Relaxed structures from a DFT study of atomic F adsorbed on Ir(111) precovered with 2.9 I per nm²

They can include metastable forms and reference structures, such as a clean host or a free molecule. Learned potentials proposed many of the starting structures, and made any amorphous part.

A slab (FI3Ir96), relaxed in rev-vdW-DF2 with the first 64 atoms held:
100
Lattice="10.9144 0 0 -5.4572 9.4522 0 0 0 27.5" pbc="T T F"
Ir 1.364 0.788 6
Ir 4.093 0.788 6
Ir 6.822 0.788 6
Ir 9.55 0.788 6
Ir 0 3.151 6
Ir 2.729 3.151 6
Ir 5.457 3.151 6
Ir 8.186 3.151 6
Ir -1.364 5.514 6
Ir 1.364 5.514 6
Ir 4.093 5.514 6
Ir 6.822 5.514 6
Ir -2.729 7.877 6
Ir 0 7.877 6
Ir 2.729 7.877 6
Ir 5.457 7.877 6
Ir 0 0 8.228
Ir 2.729 0 8.228
Ir 5.457 0 8.228
Ir 8.186 0 8.228
Ir -1.364 2.363 8.228
Ir 1.364 2.363 8.228
Ir 4.093 2.363 8.228
Ir 6.822 2.363 8.228
Ir -2.729 4.726 8.228
Ir 0 4.726 8.228
Ir 2.729 4.726 8.228
Ir 5.457 4.726 8.228
Ir -4.093 7.089 8.228
Ir -1.364 7.089 8.228
Ir 1.364 7.089 8.228
Ir 4.093 7.089 8.228
Ir 0 1.575 10.456
Ir 2.729 1.575 10.456
Ir 5.457 1.575 10.456
Ir 8.186 1.575 10.456
Ir -1.364 3.938 10.456
Ir 1.364 3.938 10.456
Ir 4.093 3.938 10.456
Ir 6.822 3.938 10.456
Ir -2.729 6.301 10.456
Ir 0 6.301 10.456
Ir 2.729 6.301 10.456
Ir 5.457 6.301 10.456
Ir -4.093 8.665 10.456
Ir -1.364 8.665 10.456
Ir 1.364 8.665 10.456
Ir 4.093 8.665 10.456
Ir 1.364 0.788 12.684
Ir 4.093 0.788 12.684
Ir 6.822 0.788 12.684
Ir 9.55 0.788 12.684
Ir 0 3.151 12.684
Ir 2.729 3.151 12.684
Ir 5.457 3.151 12.684
Ir 8.186 3.151 12.684
Ir -1.364 5.514 12.684
Ir 1.364 5.514 12.684
Ir 4.093 5.514 12.684
Ir 6.822 5.514 12.684
Ir -2.729 7.877 12.684
Ir 0 7.877 12.684
Ir 2.729 7.877 12.684
Ir 5.457 7.877 12.684
Ir -0.001 -0.001 14.89
Ir -1.357 2.357 14.896
Ir 1.356 2.368 14.934
Ir 4.099 2.363 14.885
Ir 6.844 2.367 14.937
Ir -2.725 4.724 14.896
Ir 0.008 4.723 14.896
Ir 2.729 4.727 14.89
Ir 5.464 4.724 14.895
Ir -4.088 7.084 14.895
Ir -1.356 7.067 14.937
Ir 1.369 7.098 14.924
Ir -2.726 9.447 14.885
Ir 0.019 9.441 14.909
Ir 2.723 9.443 14.924
Ir 4.102 7.084 14.96
Ir 0.057 1.581 17.106
Ir 2.762 1.556 17.077
Ir 5.439 1.578 17.072
Ir 8.159 1.596 17.098
Ir -1.352 3.931 17.064
Ir 1.388 3.886 17.107
Ir 4.103 3.896 17.066
Ir 6.824 3.893 17.105
Ir -2.688 6.322 17.105
Ir -0.031 6.314 17.098
Ir 2.776 6.293 17.097
Ir 5.448 6.307 17.106
Ir 4.124 8.627 17.097
Ir -4.051 8.677 17.066
Ir -1.376 8.679 17.072
Ir 1.345 8.676 17.138
F 1.352 8.672 19.138
I 9.558 0.783 19.295
I 1.372 5.508 19.295
I 6.834 5.507 19.328

A slab (FI3Ir96), relaxed in rev-vdW-DF2 with the first 64 atoms held:
100
Lattice="10.9144 0 0 -5.4572 9.4522 0 0 0 27.5" pbc="T T F"
Ir 1.364 0.788 6
Ir 4.093 0.788 6
Ir 6.822 0.788 6
Ir 9.55 0.788 6
Ir 0 3.151 6
Ir 2.729 3.151 6
Ir 5.457 3.151 6
Ir 8.186 3.151 6
Ir -1.364 5.514 6
Ir 1.364 5.514 6
Ir 4.093 5.514 6
Ir 6.822 5.514 6
Ir -2.729 7.877 6
Ir 0 7.877 6
Ir 2.729 7.877 6
Ir 5.457 7.877 6
Ir 0 0 8.228
Ir 2.729 0 8.228
Ir 5.457 0 8.228
Ir 8.186 0 8.228
Ir -1.364 2.363 8.228
Ir 1.364 2.363 8.228
Ir 4.093 2.363 8.228
Ir 6.822 2.363 8.228
Ir -2.729 4.726 8.228
Ir 0 4.726 8.228
Ir 2.729 4.726 8.228
Ir 5.457 4.726 8.228
Ir -4.093 7.089 8.228
Ir -1.364 7.089 8.228
Ir 1.364 7.089 8.228
Ir 4.093 7.089 8.228
Ir 0 1.575 10.456
Ir 2.729 1.575 10.456
Ir 5.457 1.575 10.456
Ir 8.186 1.575 10.456
Ir -1.364 3.938 10.456
Ir 1.364 3.938 10.456
Ir 4.093 3.938 10.456
Ir 6.822 3.938 10.456
Ir -2.729 6.301 10.456
Ir 0 6.301 10.456
Ir 2.729 6.301 10.456
Ir 5.457 6.301 10.456
Ir -4.093 8.665 10.456
Ir -1.364 8.665 10.456
Ir 1.364 8.665 10.456
Ir 4.093 8.665 10.456
Ir 1.364 0.788 12.684
Ir 4.093 0.788 12.684
Ir 6.822 0.788 12.684
Ir 9.55 0.788 12.684
Ir 0 3.151 12.684
Ir 2.729 3.151 12.684
Ir 5.457 3.151 12.684
Ir 8.186 3.151 12.684
Ir -1.364 5.514 12.684
Ir 1.364 5.514 12.684
Ir 4.093 5.514 12.684
Ir 6.822 5.514 12.684
Ir -2.729 7.877 12.684
Ir 0 7.877 12.684
Ir 2.729 7.877 12.684
Ir 5.457 7.877 12.684
Ir 2.734 0.008 14.898
Ir 5.475 0 14.925
Ir 6.833 2.343 14.925
Ir -1.359 2.355 14.897
Ir 4.097 2.361 14.888
Ir 0.012 4.723 14.891
Ir 2.738 4.721 14.907
Ir 5.45 4.716 14.899
Ir 8.188 4.72 14.879
Ir -4.093 7.089 14.883
Ir -1.343 7.082 14.906
Ir 1.368 7.098 14.928
Ir 4.083 7.094 14.938
Ir 2.725 9.443 14.928
Ir 5.456 9.451 14.893
Ir 1.365 2.362 14.951
Ir 2.726 1.542 17.117
Ir 0.036 1.58 17.104
Ir 5.479 1.569 17.101
Ir 8.167 1.616 17.1
Ir 1.352 3.908 17.094
Ir 4.131 3.949 17.104
Ir -1.388 3.956 17.063
Ir 6.852 3.965 17.065
Ir -2.738 6.295 17.073
Ir -0.058 6.315 17.096
Ir 2.79 6.301 17.102
Ir 5.497 6.29 17.076
Ir -4.059 8.63 17.067
Ir -1.384 8.636 17.06
Ir 4.138 8.61 17.102
Ir 1.357 8.664 17.14
F 1.337 8.684 19.14
I 9.555 0.782 19.29
I 4.136 2.309 19.34
I 1.339 5.527 19.286

A slab (FI3Ir96), relaxed in rev-vdW-DF2 with the first 64 atoms held:
100
Lattice="10.9144 0 0 -5.4572 9.4522 0 0 0 27.5" pbc="T T F"
Ir 1.364 0.788 6
Ir 4.093 0.788 6
Ir 6.822 0.788 6
Ir 9.55 0.788 6
Ir 0 3.151 6
Ir 2.729 3.151 6
Ir 5.457 3.151 6
Ir 8.186 3.151 6
Ir -1.364 5.514 6
Ir 1.364 5.514 6
Ir 4.093 5.514 6
Ir 6.822 5.514 6
Ir -2.729 7.877 6
Ir 0 7.877 6
Ir 2.729 7.877 6
Ir 5.457 7.877 6
Ir 0 0 8.228
Ir 2.729 0 8.228
Ir 5.457 0 8.228
Ir 8.186 0 8.228
Ir -1.364 2.363 8.228
Ir 1.364 2.363 8.228
Ir 4.093 2.363 8.228
Ir 6.822 2.363 8.228
Ir -2.729 4.726 8.228
Ir 0 4.726 8.228
Ir 2.729 4.726 8.228
Ir 5.457 4.726 8.228
Ir -4.093 7.089 8.228
Ir -1.364 7.089 8.228
Ir 1.364 7.089 8.228
Ir 4.093 7.089 8.228
Ir 0 1.575 10.456
Ir 2.729 1.575 10.456
Ir 5.457 1.575 10.456
Ir 8.186 1.575 10.456
Ir -1.364 3.938 10.456
Ir 1.364 3.938 10.456
Ir 4.093 3.938 10.456
Ir 6.822 3.938 10.456
Ir -2.729 6.301 10.456
Ir 0 6.301 10.456
Ir 2.729 6.301 10.456
Ir 5.457 6.301 10.456
Ir -4.093 8.665 10.456
Ir -1.364 8.665 10.456
Ir 1.364 8.665 10.456
Ir 4.093 8.665 10.456
Ir 1.364 0.788 12.684
Ir 4.093 0.788 12.684
Ir 6.822 0.788 12.684
Ir 9.55 0.788 12.684
Ir 0 3.151 12.684
Ir 2.729 3.151 12.684
Ir 5.457 3.151 12.684
Ir 8.186 3.151 12.684
Ir -1.364 5.514 12.684
Ir 1.364 5.514 12.684
Ir 4.093 5.514 12.684
Ir 6.822 5.514 12.684
Ir -2.729 7.877 12.684
Ir 0 7.877 12.684
Ir 2.729 7.877 12.684
Ir 5.457 7.877 12.684
Ir 5.468 -0.001 14.894
Ir 4.099 2.341 14.939
Ir 9.558 2.342 14.94
Ir 1.371 2.372 14.919
Ir 6.828 2.369 14.918
Ir 0.005 4.724 14.888
Ir 2.734 4.722 14.894
Ir 5.475 4.714 14.912
Ir 8.175 4.71 14.916
Ir -4.085 7.101 14.909
Ir -1.343 7.078 14.912
Ir 1.372 7.096 14.922
Ir 4.082 7.078 14.912
Ir -5.449 9.448 14.892
Ir -2.726 9.447 14.893
Ir 2.729 9.449 14.894
Ir -0.02 1.589 17.108
Ir 2.77 1.582 17.104
Ir 5.426 1.587 17.101
Ir 8.24 1.58 17.1
Ir -1.364 3.936 17.066
Ir 1.373 3.917 17.087
Ir 4.116 3.933 17.068
Ir 6.832 3.965 17.148
Ir -2.719 6.297 17.068
Ir -0.047 6.314 17.111
Ir 2.797 6.305 17.111
Ir 5.472 6.304 17.071
Ir -4.081 8.604 17.106
Ir -1.357 8.637 17.069
Ir 1.378 8.637 17.095
Ir 4.113 8.634 17.066
F 6.834 3.944 19.14
I 1.377 0.757 19.321
I 6.835 0.79 19.292
I 1.375 5.488 19.311
